Relaxed structures from a DFT study of a Si vacancy near the interface of pseudomorphic Si0.75Ge0.25 on Si(001)

They can include metastable forms and reference structures, such as a clean host or a free molecule. Learned potentials proposed many of the starting structures, and made any amorphous part.

A periodic cell (Ge60Si419, charge +2), relaxed in HSE06:
479
Lattice="12.174 12.174 0 -12.174 12.174 0 0 0 32.9198" pbc="T T T"
Si -0.61 1.856 0.692
Ge -1.832 5.476 0.711
Si 1.83 6.684 0.706
Si -6.705 7.927 0.705
Si 5.468 7.925 0.704
Ge -3.054 9.136 0.712
Ge 9.12 9.135 0.715
Ge 0.63 10.308 0.688
Si -7.903 11.567 0.713
Si 4.269 11.565 0.715
Si -4.26 12.773 0.684
Si 7.914 12.774 0.687
Si -0.609 14.028 0.689
Si -9.136 15.206 0.709
Si 3.037 15.205 0.709
Si -5.496 16.462 0.687
Si 6.679 16.463 0.687
Ge -1.831 17.648 0.715
Si 1.83 18.857 0.709
Ge 0.63 22.483 0.691
Ge 0.013 0.027 2.088
Si -1.206 3.634 2.104
Si 2.405 4.85 2.058
Si -6.068 6.111 2.053
Si 6.106 6.11 2.052
Si -2.423 7.31 2.119
Si 1.232 8.478 2.107
Si -7.317 9.74 2.086
Si 4.855 9.738 2.086
Si -3.704 10.98 2.086
Si 8.469 10.98 2.088
Ge 0.013 12.199 2.086
Si -8.514 13.39 2.079
Si 3.659 13.389 2.079
Ge -4.864 14.618 2.081
Ge 7.309 14.619 2.082
Si -1.204 15.805 2.104
Si 2.406 17.023 2.059
Si -2.422 19.483 2.121
Si 1.232 20.652 2.109
Ge 4.248 5.497 3.437
Si -4.263 6.711 3.436
Ge 4.249 17.671 3.438
Si -4.264 18.884 3.436
Si -3.01 3.03 3.477
Si 0.602 4.277 3.459
Si -0.592 7.894 3.476
Si -9.133 9.137 3.466
Si 3.039 9.136 3.466
Si -5.505 10.354 3.461
Si 6.668 10.353 3.461
Ge -1.869 11.569 3.497
Ge 10.304 11.569 3.498
Si -10.308 12.786 3.467
Si 1.865 12.785 3.467
Si -6.705 13.97 3.461
Si 5.468 13.97 3.461
Si -3.009 15.202 3.477
Si 0.603 16.449 3.46
Si -0.592 20.067 3.477
Si 3.609 7.32 4.84
Si -4.879 8.517 4.788
Si 7.294 8.516 4.788
Si -1.2 9.708 4.828
Si -9.706 10.976 4.823
Si 2.467 10.975 4.824
Si -6.085 12.177 4.839
Si 6.087 12.177 4.839
Si 3.611 19.494 4.841
Si -1.2 21.882 4.828
Ge 1.209 2.436 4.87
Ge -3.641 4.88 4.854
Si 0.005 6.078 4.857
Si -2.455 13.419 4.896
Si 9.719 13.42 4.896
Ge 1.209 14.608 4.871
Ge -7.305 15.8 4.877
Ge 4.869 15.8 4.878
Ge -3.64 17.052 4.854
Si 0.005 18.25 4.857
Si 1.822 6.682 6.226
Ge -6.693 7.884 6.206
Ge 5.479 7.883 6.205
Ge -3.039 9.078 6.204
Ge 0.62 10.369 6.225
Si -7.912 11.618 6.201
Si 4.26 11.617 6.202
Si -4.288 12.816 6.224
Si 7.885 12.816 6.224
Si 1.823 18.855 6.225
Ge -3.039 21.252 6.202
Ge 0.621 22.543 6.223
Si -0.642 1.827 6.274
Si 3.03 3.05 6.287
Si -1.79 5.464 6.254
Si -0.641 13.999 6.274
Si 3.03 15.223 6.287
Si -5.466 16.426 6.265
Si 6.708 16.426 6.265
Si -1.789 17.637 6.254
Si -0.001 0.029 7.644
Si -1.217 3.651 7.642
Si 2.428 4.878 7.626
Si -2.452 7.245 7.621
Si 1.208 8.497 7.584
Ge -7.29 9.788 7.6
Ge 4.88 9.786 7.6
Ge -3.633 10.976 7.615
Ge 8.54 10.976 7.613
Si -0.001 12.203 7.647
Si -8.517 13.4 7.621
Si 3.656 13.399 7.622
Si -4.871 14.613 7.622
Si 7.303 14.614 7.622
Si -1.215 15.824 7.642
Si 2.429 17.052 7.625
Si -6.095 18.225 7.626
Si 6.08 18.225 7.627
Si -2.452 19.419 7.619
Si 1.209 20.671 7.581
Si 0.614 4.267 9.003
Si 4.261 5.443 8.991
Si -4.27 6.645 8.978
Ge -0.62 7.915 9.006
Ge 3.004 9.142 9.005
Si -5.461 10.357 9.006
Si 6.711 10.355 9.002
Si -1.797 11.575 9.028
Si 10.376 11.575 9.025
Si -10.34 12.805 8.99
Si 1.834 12.805 8.993
Si -6.697 14.029 8.982
Si 5.476 14.03 8.982
Si -3.049 15.203 8.998
Si 9.124 15.204 8.999
Si 0.616 16.439 9.004
Si 4.262 17.616 8.991
Si -4.271 18.82 8.974
Ge -0.619 20.089 9.003
Ge 3.006 21.317 9.001
Si 1.255 2.454 10.358
Si -3.692 4.841 10.359
Si 0.027 6.074 10.388
Ge 3.657 7.264 10.414
Ge -4.857 8.501 10.379
Ge 7.314 8.501 10.376
Si -1.221 9.762 10.415
Si -9.798 10.987 10.373
Si 2.373 10.987 10.376
Ge -6.054 12.204 10.382
Ge 6.117 12.202 10.378
Si -2.443 13.387 10.37
Si 9.731 13.386 10.368
Si 1.257 14.628 10.364
Si -7.308 15.818 10.384
Si 4.866 15.818 10.386
Si -3.691 17.016 10.353
Si 0.028 18.249 10.385
Ge 3.66 19.441 10.409
Si -1.221 21.936 10.411
Ge -0.582 1.795 11.743
Ge -1.856 5.508 11.738
Ge -0.582 13.969 11.748
Ge -1.856 17.683 11.732
Si 3.044 3.055 11.761
Si 1.806 6.667 11.802
Si -6.674 7.87 11.798
Si 5.499 7.872 11.798
Si -3.037 9.161 11.784
Si 9.136 9.162 11.777
Si 0.607 10.341 11.773
Ge -7.954 11.578 11.764
Ge 4.22 11.579 11.764
Si -4.218 12.806 11.795
Si 7.952 12.803 11.789
Si 3.048 15.228 11.767
Si -5.487 16.43 11.755
Si 6.684 16.43 11.761
Si 1.81 18.844 11.794
Si 0.608 22.515 11.767
Si -2.479 7.336 13.145
Si 1.238 8.523 13.127
Si -8.563 13.416 13.148
Si -4.849 14.634 13.133
Si 7.323 14.626 13.131
Si -2.482 19.512 13.137
Si 1.243 20.698 13.121
Ge -1.217 3.655 13.179
Si 2.445 4.857 13.158
Ge -7.291 9.711 13.184
Ge 4.876 9.712 13.185
Si -3.643 10.972 13.157
Si 8.527 10.971 13.152
Si 0.01 12.133 13.167
Si 3.613 13.413 13.156
Ge -1.22 15.835 13.178
Si 2.449 17.04 13.154
Si -6.081 18.233 13.16
Si 6.092 18.236 13.167
Si 0.013 24.306 13.16
Si 0.642 4.249 14.535
Si 4.262 5.477 14.529
Si -4.269 6.7 14.532
Ge -0.622 7.946 14.514
Si -1.82 11.555 14.522
Si 10.354 11.554 14.511
Si -10.346 12.744 14.517
Si 1.827 12.746 14.521
Ge -6.697 14.004 14.527
Ge 5.483 14.002 14.538
Si 9.092 15.248 14.541
Si -3.078 15.255 14.549
Si 0.648 16.429 14.523
Si 4.258 17.651 14.538
Si -4.27 18.876 14.527
Ge -0.621 20.12 14.501
Si 3.016 9.105 14.555
Si -5.44 10.356 14.554
Si 6.731 10.36 14.551
Si 3.02 21.275 14.551
Ge 1.231 2.4 15.934
Si -3.66 4.886 15.913
Ge 0.02 6.07 15.934
Si 3.655 7.293 15.906
Si -4.858 8.521 15.905
Si 7.304 8.522 15.897
Si -1.23 9.772 15.929
Si -9.733 10.941 15.895
Si 2.428 10.942 15.903
Si 6.09 12.142 15.938
Si -6.087 12.151 15.922
Ge -2.458 13.397 15.914
Ge 9.72 13.387 15.911
Ge 1.228 14.593 15.922
Si -7.302 15.855 15.92
Si 4.873 15.855 15.929
Si -3.665 17.076 15.919
Ge 0.016 18.253 15.927
Si 3.654 19.475 15.918
Si -1.229 21.945 15.915
Si -0.634 1.818 17.332
Si -1.849 5.462 17.298
Si 1.864 6.704 17.31
Si -6.687 7.913 17.267
Si 5.479 7.92 17.264
Si -3.045 9.126 17.282
Si 9.126 9.131 17.261
Si 0.606 10.361 17.28
Si -7.919 11.553 17.27
Si 4.247 11.558 17.274
Si -4.296 12.765 17.307
Si 7.895 12.771 17.319
Si -0.619 14.004 17.317
Si -9.095 15.229 17.303
Si 3.074 15.229 17.303
Si -5.479 16.447 17.281
Si 6.7 16.446 17.282
Si -1.836 17.644 17.305
Si 1.849 18.869 17.317
Si 0.609 22.532 17.258
Si -6.082 6.093 18.644
Si 6.078 6.096 18.635
Si -2.432 7.301 18.647
Si 1.221 8.534 18.644
Si -7.297 9.735 18.632
Si 4.856 9.736 18.633
Si -8.502 13.387 18.637
Si 3.657 13.39 18.646
Si -4.879 14.612 18.643
Si -1.221 3.649 18.671
Si 2.446 4.872 18.661
Si -3.659 10.945 18.653
Si 8.518 10.911 18.671
Si -0.004 12.176 18.658
Si 7.297 14.61 18.653
Si -1.233 15.831 18.669
Si 2.445 17.048 18.669
Si -2.458 19.507 18.656
Si 1.224 20.739 18.655
Si 0.021 24.313 18.674
Si 0.613 4.271 20.013
Si 4.269 5.485 20.016
Si -4.255 6.688 20.007
Si -0.604 7.915 20.003
Si -9.112 9.127 20.006
Si 3.04 9.144 20.009
Si -5.481 10.334 20.01
Si 6.671 10.351 20.007
Si -1.832 11.558 20.01
Si 10.341 11.572 20.002
Si -10.334 12.802 20.004
Si 1.823 12.799 20.005
Si -6.694 13.998 20.012
Si 5.474 14.003 20.013
Si -3.057 15.207 20.015
Si 9.128 15.198 20.008
Si 0.601 16.454 20.002
Si 4.275 17.654 20.016
Si -4.272 18.859 20.005
Si -0.593 20.05 19.971
Si 7.318 8.529 21.339
Si -9.753 10.955 21.335
Si 1.222 2.445 21.368
Si -3.647 4.858 21.376
Si 0.01 6.097 21.37
Si 3.664 7.319 21.363
Si -4.867 8.512 21.373
Si -1.218 9.736 21.368
Si 2.431 10.971 21.369
Si -6.097 12.163 21.362
Si 6.08 12.178 21.37
Si -2.447 13.381 21.37
Si 9.744 13.365 21.402
Si 1.207 14.624 21.375
Si -7.303 15.827 21.369
Si 4.871 15.827 21.376
Si -3.661 17.037 21.367
Si -0.007 18.285 21.402
Si 3.661 19.478 21.371
Si -0.603 1.845 22.729
Si 3.044 3.053 22.729
Si -1.82 5.484 22.727
Si 1.837 6.707 22.731
Si -6.691 7.909 22.733
Si 5.49 7.921 22.742
Si -3.043 9.128 22.73
Si 0.606 10.352 22.727
Si -7.926 11.563 22.74
Si 4.255 11.574 22.73
Si -4.273 12.772 22.733
Si 7.897 12.79 22.734
Si -0.618 13.996 22.727
Si 3.04 15.221 22.729
Si -5.481 16.43 22.732
Si 6.697 16.436 22.733
Si -1.836 17.637 22.728
Si 1.841 18.864 22.732
Si 9.091 9.124 22.757
Si 0.645 22.541 22.755
Si -1.219 3.664 24.095
Si 2.437 4.878 24.088
Si -6.086 6.086 24.094
Si -2.434 7.305 24.091
Si 1.219 8.529 24.088
Si -7.308 9.736 24.084
Si 4.872 9.748 24.084
Si -3.655 10.952 24.091
Si 8.548 10.982 24.083
Si -0.004 12.174 24.09
Si 12.137 12.182 24.078
Si -8.529 13.396 24.083
Si 3.647 13.397 24.091
Si -4.873 14.602 24.088
Si 7.303 14.617 24.098
Si -1.219 15.817 24.094
Si 2.434 17.038 24.097
Si -6.083 18.261 24.085
Si -2.4 19.478 24.075
Si 1.187 20.676 24.076
Si 0.611 4.269 25.449
Si 4.261 5.482 25.449
Si -0.607 7.915 25.449
Si -9.137 9.147 25.438
Si 3.044 9.135 25.448
Si 6.699 10.336 25.443
Si -10.345 12.774 25.441
Si 1.821 12.786 25.449
Si -6.699 13.997 25.448
Si 5.474 14.003 25.449
Si -3.048 15.212 25.449
Si 4.261 17.651 25.449
Si -4.265 18.884 25.44
Si -3.043 3.046 25.453
Si -4.258 6.695 25.451
Si -5.482 10.347 25.451
Si -1.829 11.566 25.451
Si 10.348 11.57 25.474
Si 0.606 16.434 25.452
Si -0.611 20.087 25.471
Si 1.208 2.435 26.8
Si -3.655 4.87 26.814
Si -0.001 6.091 26.812
Si 3.654 7.309 26.804
Si -4.871 8.52 26.807
Si 7.314 8.525 26.81
Si -1.218 9.741 26.809
Si -9.748 10.958 26.808
Si 2.436 10.962 26.806
Si -6.093 12.172 26.808
Si 6.095 12.178 26.801
Si -2.436 13.391 26.814
Si 9.737 13.404 26.823
Si 1.216 14.61 26.813
Si -7.305 15.826 26.802
Si 4.868 15.826 26.812
Si -3.646 17.045 26.799
Si -0.001 18.253 26.82
Si 3.638 19.478 26.796
Si -1.218 21.915 26.824
Si -0.606 1.832 28.177
Si -1.828 5.477 28.17
Si 1.828 6.7 28.167
Si -6.703 7.915 28.156
Si 5.479 7.911 28.163
Si -3.045 9.134 28.169
Si 9.13 9.134 28.18
Si 0.611 10.349 28.166
Si -7.917 11.567 28.171
Si 4.264 11.563 28.164
Si -4.267 12.783 28.169
Si 7.909 12.785 28.174
Si -0.609 14.003 28.174
Si -9.13 15.214 28.161
Si 3.044 15.219 28.171
Si -5.481 16.438 28.162
Si 6.691 16.433 28.172
Si -1.832 17.648 28.173
Si 1.826 18.873 28.172
Si 0.61 22.524 28.177
Si 0.005 0.005 29.532
Si -1.218 3.658 29.54
Si 2.434 4.871 29.521
Si 6.08 6.085 29.524
Si -2.442 7.303 29.524
Si 1.222 8.526 29.527
Si -7.305 9.735 29.52
Si 4.875 9.737 29.52
Si -3.655 10.96 29.53
Si 8.52 10.963 29.537
Si 0.006 12.175 29.527
Si -8.525 13.396 29.53
Si 3.657 13.394 29.529
Si -4.874 14.61 29.526
Si 7.297 14.609 29.535
Si -1.219 15.825 29.539
Si 2.437 17.046 29.529
Si 6.071 18.261 29.522
Si -2.441 19.473 29.529
Si 1.221 20.698 29.533
Si 0.617 4.266 30.89
Si 4.255 5.478 30.892
Si -4.276 6.7 30.878
Si -0.611 7.909 30.875
Si -9.12 9.126 30.891
Si 3.055 9.125 30.886
Si -5.485 10.35 30.885
Si 6.69 10.35 30.89
Si -1.823 11.574 30.883
Si 10.351 11.575 30.889
Si -10.345 12.785 30.895
Si 1.831 12.781 30.889
Si -6.7 14.005 30.896
Si 5.473 14.001 30.903
Si -3.051 15.213 30.891
Si 9.124 15.214 30.892
Si 0.615 16.439 30.891
Si 4.255 17.655 30.898
Si -4.274 18.87 30.884
Si -0.611 20.082 30.88
Si -3.683 4.869 32.233
Si 0.019 6.099 32.242
Si -4.902 8.516 32.239
Si 7.273 8.515 32.242
Si -1.221 9.736 32.217
Si -9.699 10.961 32.24
Si 2.476 10.96 32.237
Si -3.68 17.04 32.237
Si 0.019 18.271 32.246
Si -1.221 21.91 32.221
Si 1.22 2.439 32.254
Si 3.649 7.303 32.261
Si -6.088 12.173 32.253
Si 6.085 12.172 32.259
Si -2.432 13.392 32.257
Si 9.742 13.395 32.26
Si 1.222 14.61 32.25
Si -7.318 15.828 32.26
Si 4.855 15.828 32.263
Si 3.649 19.478 32.267

A periodic cell (Ge60Si419, charge +1, net moment 1 μB), relaxed in HSE06:
479
Lattice="12.174 12.174 0 -12.174 12.174 0 0 0 32.9198" pbc="T T T"
Si -0.609 1.859 0.69
Ge -1.831 5.479 0.711
Si 1.833 6.687 0.703
Si -6.705 7.931 0.702
Si 5.47 7.929 0.701
Ge -3.052 9.139 0.711
Ge 9.12 9.139 0.711
Ge 0.632 10.311 0.686
Si -7.9 11.573 0.707
Si 4.27 11.569 0.712
Si -4.258 12.778 0.68
Si 7.914 12.777 0.684
Si -0.61 14.034 0.686
Si -9.133 15.21 0.705
Si 3.035 15.21 0.707
Si -5.493 16.466 0.684
Si 6.677 16.466 0.685
Ge -1.831 17.653 0.712
Si 1.829 18.862 0.706
Ge 0.631 22.486 0.687
Ge 0.013 0.029 2.086
Si -1.205 3.635 2.104
Si 2.407 4.853 2.056
Si -6.068 6.114 2.051
Si 6.107 6.113 2.05
Si -2.422 7.313 2.119
Si 1.232 8.48 2.105
Si -7.316 9.745 2.082
Si 4.856 9.741 2.084
Si -3.704 10.984 2.084
Si 8.469 10.983 2.086
Ge 0.013 12.203 2.084
Si -8.513 13.393 2.076
Si 3.658 13.392 2.077
Ge -4.863 14.621 2.079
Ge 7.308 14.621 2.081
Si -1.204 15.809 2.103
Si 2.405 17.027 2.058
Si -2.423 19.487 2.119
Si 1.232 20.655 2.107
Ge 4.249 5.498 3.436
Si -4.263 6.711 3.435
Ge 4.249 17.672 3.437
Si -4.263 18.885 3.436
Si -3.01 3.03 3.477
Si 0.604 4.277 3.458
Si -0.591 7.894 3.476
Si -9.132 9.139 3.464
Si 3.04 9.137 3.465
Si -5.504 10.355 3.46
Si 6.668 10.354 3.46
Ge -1.868 11.57 3.497
Ge 10.305 11.57 3.497
Si -10.307 12.787 3.466
Si 1.865 12.786 3.467
Si -6.704 13.971 3.46
Si 5.468 13.97 3.461
Si -3.009 15.204 3.477
Si 0.603 16.451 3.46
Si -0.591 20.069 3.476
Si 3.609 7.319 4.841
Si -4.879 8.517 4.788
Si 7.294 8.516 4.789
Si -1.2 9.708 4.829
Si -9.706 10.976 4.823
Si 2.467 10.975 4.824
Si -6.086 12.177 4.839
Si 6.086 12.176 4.84
Si 3.611 19.495 4.84
Si -1.2 21.882 4.829
Ge 1.209 2.435 4.87
Ge -3.641 4.879 4.855
Si 0.005 6.077 4.857
Si -2.455 13.42 4.896
Si 9.719 13.419 4.896
Ge 1.209 14.609 4.872
Ge -7.305 15.8 4.878
Ge 4.868 15.8 4.879
Ge -3.641 17.053 4.855
Si 0.005 18.252 4.858
Si 1.822 6.679 6.227
Ge -6.693 7.881 6.207
Ge 5.479 7.881 6.207
Ge -3.039 9.076 6.205
Ge 0.62 10.366 6.226
Si -7.912 11.616 6.202
Si 4.26 11.614 6.204
Si -4.289 12.814 6.226
Si 7.885 12.813 6.225
Si 1.824 18.854 6.227
Ge -3.039 21.25 6.204
Ge 0.621 22.541 6.224
Si -0.641 1.824 6.274
Si 3.03 3.048 6.289
Si -1.79 5.462 6.255
Si -0.641 13.998 6.276
Si 3.03 15.221 6.29
Si -5.467 16.425 6.267
Si 6.708 16.424 6.267
Si -1.789 17.636 6.256
Si -0.001 0.026 7.647
Si -1.216 3.647 7.644
Si 2.427 4.875 7.628
Si -2.453 7.242 7.624
Si 1.207 8.493 7.587
Ge -7.293 9.785 7.602
Ge 4.879 9.782 7.605
Ge -3.636 10.974 7.616
Ge 8.539 10.973 7.616
Si -0.001 12.2 7.648
Si -8.519 13.397 7.624
Si 3.656 13.396 7.624
Si -4.873 14.611 7.625
Si 7.303 14.61 7.624
Si -1.215 15.822 7.645
Si 2.429 17.05 7.629
Si -6.096 18.222 7.63
Si 6.08 18.222 7.63
Si -2.453 19.417 7.622
Si 1.208 20.669 7.585
Si 0.613 4.26 9.007
Si 4.259 5.438 8.996
Si -4.271 6.641 8.982
Ge -0.62 7.908 9.01
Ge 3.002 9.134 9.011
Si -5.464 10.352 9.008
Si 6.711 10.351 9.007
Si -1.798 11.571 9.029
Si 10.377 11.57 9.029
Si -10.341 12.8 8.995
Si 1.834 12.799 8.995
Si -6.7 14.026 8.986
Si 5.477 14.024 8.985
Si -3.05 15.2 9.001
Si 9.126 15.198 9.001
Si 0.616 16.435 9.008
Si 4.263 17.612 8.996
Si -4.271 18.816 8.979
Ge -0.619 20.085 9.007
Ge 3.005 21.314 9.006
Si 1.253 2.447 10.365
Si -3.689 4.834 10.361
Si 0.025 6.066 10.394
Ge 3.653 7.255 10.424
Ge -4.861 8.497 10.384
Ge 7.313 8.496 10.383
Si -1.223 9.756 10.417
Si -9.801 10.983 10.38
Si 2.374 10.981 10.38
Ge -6.06 12.198 10.385
Ge 6.118 12.196 10.384
Si -2.445 13.381 10.371
Si 9.731 13.38 10.373
Si 1.257 14.621 10.366
Si -7.312 15.813 10.391
Si 4.869 15.812 10.39
Si -3.692 17.011 10.358
Si 0.026 18.244 10.39
Ge 3.658 19.436 10.415
Si -1.223 21.931 10.418
Ge -1.855 5.497 11.746
Ge -0.584 13.962 11.748
Ge -1.857 17.677 11.739
Ge -0.584 1.786 11.753
Si 3.04 3.046 11.77
Si 1.802 6.652 11.813
Si -6.677 7.866 11.806
Si 5.498 7.864 11.805
Si -3.038 9.154 11.787
Si 9.135 9.154 11.786
Si 0.605 10.332 11.775
Ge -7.958 11.573 11.773
Ge 4.221 11.571 11.769
Si -4.223 12.797 11.794
Si 7.954 12.794 11.796
Si 3.05 15.219 11.769
Si -5.489 16.424 11.759
Si 6.691 16.418 11.763
Si 1.808 18.839 11.801
Si 0.605 22.508 11.777
Si -2.479 7.329 13.147
Si 1.236 8.513 13.131
Si -4.855 14.622 13.132
Si 7.328 14.615 13.14
Si -2.482 19.505 13.147
Si 1.237 20.691 13.132
Ge -1.22 3.643 13.191
Si 2.434 4.838 13.177
Ge -7.302 9.706 13.197
Ge 4.879 9.705 13.193
Si -3.647 10.964 13.159
Si 8.529 10.963 13.162
Si 0.008 12.125 13.167
Si -8.572 13.408 13.162
Si 3.617 13.405 13.161
Ge -1.22 15.826 13.18
Si 2.45 17.03 13.155
Si -6.083 18.226 13.168
Si 6.099 18.225 13.163
Si 0.007 24.297 13.173
Si 4.257 5.466 14.535
Si -4.268 6.691 14.535
Ge -0.622 7.933 14.519
Si -1.822 11.546 14.523
Si 10.352 11.543 14.53
Si -10.354 12.731 14.536
Si 1.825 12.739 14.52
Ge -6.701 13.997 14.533
Ge 5.489 13.987 14.545
Si -3.084 15.241 14.543
Si 0.648 16.422 14.525
Si 4.268 17.638 14.529
Si -4.272 18.868 14.536
Ge -0.624 20.113 14.518
Si 0.634 4.216 14.564
Si 3.015 9.096 14.558
Si 6.735 10.349 14.562
Si -5.444 10.35 14.559
Si 9.095 15.231 14.559
Si 3.01 21.27 14.569
Si -3.661 4.877 15.917
Ge 0.016 6.056 15.941
Si 3.653 7.285 15.91
Si -4.858 8.514 15.908
Si 7.312 8.515 15.912
Si -1.231 9.762 15.93
Si -9.757 10.932 15.924
Si 2.426 10.935 15.901
Si -6.093 12.144 15.929
Ge -2.46 13.387 15.913
Ge 9.718 13.372 15.937
Ge 1.229 14.583 15.921
Si -7.309 15.846 15.93
Si 4.876 15.844 15.927
Si -3.665 17.056 15.914
Ge 0.019 18.238 15.931
Si 3.664 19.455 15.907
Si -1.234 21.935 15.938
Ge 1.2 2.361 15.981
Si 6.098 12.131 15.951
Si -1.849 5.443 17.306
Si 1.861 6.694 17.313
Si -6.687 7.905 17.265
Si 5.477 7.912 17.265
Si -3.044 9.117 17.284
Si 0.604 10.353 17.279
Si -7.928 11.546 17.277
Si 4.243 11.551 17.27
Si 7.899 12.746 17.348
Si -4.299 12.761 17.309
Si -0.62 13.996 17.316
Si -9.106 15.217 17.312
Si 3.078 15.217 17.3
Si -5.481 16.443 17.283
Si 6.7 16.436 17.285
Si -1.846 17.633 17.299
Si 1.871 18.854 17.303
Si -3.047 21.294 17.293
Si 0.59 22.514 17.306
Si -0.652 1.741 17.41
Si -6.082 6.087 18.644
Si 6.089 6.097 18.641
Si -2.433 7.29 18.649
Si 1.216 8.526 18.645
Si -7.299 9.727 18.634
Si 4.841 9.729 18.627
Si -8.525 13.374 18.647
Si 3.659 13.38 18.644
Si -4.884 14.609 18.645
Si 1.229 20.685 18.639
Si -1.228 3.627 18.682
Si 2.446 4.865 18.667
Si -3.658 10.94 18.652
Si 8.522 10.903 18.713
Si -0.003 12.168 18.655
Si 7.297 14.603 18.657
Si -1.23 15.822 18.662
Si 2.449 17.031 18.66
Si -2.424 19.481 18.653
Si -0.075 24.213 18.804
Si 0.608 4.265 20.016
Si 4.273 5.484 20.015
Si -4.257 6.685 20.009
Si -0.607 7.911 20.004
Si 3.035 9.134 20.008
Si -5.481 10.332 20.008
Si 6.647 10.345 19.997
Si -1.832 11.559 20.009
Si -10.367 12.786 20.011
Si 1.827 12.782 20.004
Si -6.705 13.995 20.012
Si 5.472 13.999 20.014
Si -3.058 15.214 20.012
Si 9.123 15.186 20.024
Si 0.613 16.427 20
Si 4.272 17.648 20.011
Si -4.256 18.883 20.001
Si -0.579 20.063 19.987
Si 3.054 21.284 19.995
Si 10.266 11.351 20.268
Si 7.346 8.561 21.34
Si -9.722 10.955 21.326
Si 1.216 2.44 21.375
Si -3.649 4.856 21.377
Si 0.013 6.096 21.372
Si 3.678 7.32 21.365
Si -4.865 8.513 21.371
Si -1.218 9.737 21.367
Si 2.434 10.961 21.368
Si -6.088 12.167 21.36
Si 6.08 12.178 21.372
Si -2.444 13.388 21.366
Si 9.72 13.351 21.405
Si 1.216 14.606 21.365
Si -7.3 15.829 21.369
Si 4.871 15.827 21.374
Si -3.654 17.054 21.358
Si 0.008 18.259 21.355
Si 3.665 19.475 21.368
Si 9.255 9.352 22.515
Si -0.621 1.85 22.724
Si 3.043 3.059 22.727
Si -1.82 5.487 22.727
Si 1.844 6.713 22.727
Si -6.691 7.914 22.729
Si 5.515 7.939 22.725
Si -3.042 9.132 22.729
Si 0.605 10.358 22.726
Si -7.908 11.571 22.746
Si 4.255 11.576 22.728
Si -4.266 12.78 22.732
Si -0.617 14.014 22.722
Si 3.039 15.22 22.725
Si -5.473 16.443 22.724
Si 6.691 16.449 22.734
Si -1.824 17.683 22.705
Si 1.836 18.855 22.711
Si 7.88 12.822 22.754
Si 0.777 22.591 22.857
Si -2.383 19.615 23.939
Si -0.038 0.038 24.1
Si -1.218 3.67 24.096
Si 2.444 4.886 24.087
Si -6.087 6.096 24.094
Si 6.105 6.107 24.073
Si -2.432 7.309 24.09
Si 1.221 8.535 24.086
Si -7.297 9.741 24.084
Si 4.876 9.752 24.081
Si -3.65 10.959 24.088
Si 8.535 10.989 24.055
Si -0.006 12.188 24.084
Si -8.524 13.406 24.082
Si 3.648 13.4 24.089
Si -4.868 14.615 24.081
Si 7.288 14.64 24.108
Si -1.223 15.852 24.075
Si 2.435 17.043 24.089
Si 1.208 20.658 24.086
Si 0.615 4.279 25.447
Si 4.276 5.497 25.439
Si -4.257 6.702 25.45
Si -0.605 7.923 25.447
Si 3.049 9.143 25.442
Si -9.121 9.154 25.443
Si 6.707 10.354 25.428
Si -1.827 11.578 25.448
Si 1.82 12.794 25.445
Si -6.692 14.009 25.444
Si -3.041 15.233 25.437
Si 0.603 16.445 25.441
Si 4.259 17.657 25.446
Si -4.215 18.946 25.363
Si -0.629 20.106 25.436
Si -3.046 3.057 25.454
Si -5.474 10.354 25.451
Si 10.329 11.578 25.464
Si -10.334 12.792 25.451
Si 5.467 14.014 25.455
Si 1.213 2.453 26.806
Si -3.654 4.878 26.815
Si 0.001 6.1 26.811
Si 3.657 7.316 26.799
Si -4.867 8.527 26.807
Si 7.32 8.536 26.785
Si -1.216 9.75 26.806
Si -9.744 10.966 26.808
Si 2.438 10.969 26.801
Si -6.089 12.182 26.803
Si 6.095 12.183 26.795
Si -2.435 13.408 26.805
Si 9.737 13.412 26.82
Si 1.213 14.621 26.805
Si -7.298 15.841 26.795
Si 4.863 15.836 26.814
Si -3.635 17.094 26.752
Si -0.011 18.273 26.794
Si 3.642 19.482 26.798
Si -1.217 21.927 26.809
Si 5.489 7.92 28.147
Si -5.463 16.467 28.133
Si -0.606 1.841 28.175
Si 3.054 3.054 28.16
Si -1.827 5.485 28.17
Si 1.832 6.708 28.163
Si -6.699 7.921 28.156
Si -3.042 9.142 28.168
Si 9.13 9.142 28.167
Si 0.614 10.357 28.163
Si -7.912 11.576 28.168
Si 4.266 11.573 28.159
Si -4.263 12.795 28.162
Si 7.907 12.792 28.17
Si -0.609 14.012 28.168
Si 3.038 15.229 28.169
Si 6.69 16.44 28.171
Si -1.832 17.662 28.156
Si 1.816 18.884 28.158
Si 0.608 22.532 28.17
Si 0.006 0.013 29.527
Si -1.217 3.665 29.539
Si 2.438 4.88 29.52
Si 6.084 6.096 29.513
Si -2.44 7.311 29.524
Si 1.224 8.533 29.524
Si -7.303 9.742 29.518
Si 4.879 9.742 29.51
Si -3.653 10.971 29.526
Si 8.522 10.969 29.529
Si 0.006 12.183 29.522
Si -8.52 13.406 29.526
Si 3.655 13.401 29.525
Si -4.868 14.632 29.507
Si 7.297 14.614 29.533
Si -1.221 15.839 29.527
Si 2.43 17.058 29.521
Si 6.073 18.266 29.523
Si -2.44 19.483 29.519
Si 1.22 20.706 29.526
Si 0.619 4.272 30.889
Si 4.261 5.486 30.886
Si -4.274 6.706 30.878
Si -0.608 7.915 30.874
Si -9.12 9.132 30.885
Si 3.06 9.131 30.88
Si -5.481 10.358 30.882
Si 6.692 10.356 30.883
Si -1.821 11.581 30.88
Si 10.352 11.581 30.883
Si -10.342 12.792 30.89
Si 1.83 12.788 30.887
Si -6.691 14.018 30.884
Si 5.472 14.008 30.899
Si -3.049 15.223 30.883
Si 9.124 15.22 30.89
Si 0.612 16.448 30.885
Si 4.25 17.662 30.893
Si -4.271 18.877 30.876
Si -0.612 20.088 30.873
Si -3.682 4.874 32.233
Si 0.021 6.104 32.242
Si -4.9 8.523 32.237
Si 7.274 8.521 32.236
Si -1.22 9.742 32.215
Si -9.698 10.967 32.235
Si 2.478 10.965 32.233
Si -6.085 12.184 32.245
Si 1.22 14.618 32.246
Si -3.68 17.047 32.231
Si 0.018 18.278 32.242
Si -1.221 21.915 32.216
Si 1.221 2.444 32.251
Si 3.652 7.309 32.258
Si 6.086 12.176 32.254
Si -2.431 13.4 32.251
Si 9.742 13.399 32.257
Si -7.315 15.835 32.255
Si 4.853 15.834 32.259
Si 3.648 19.484 32.264
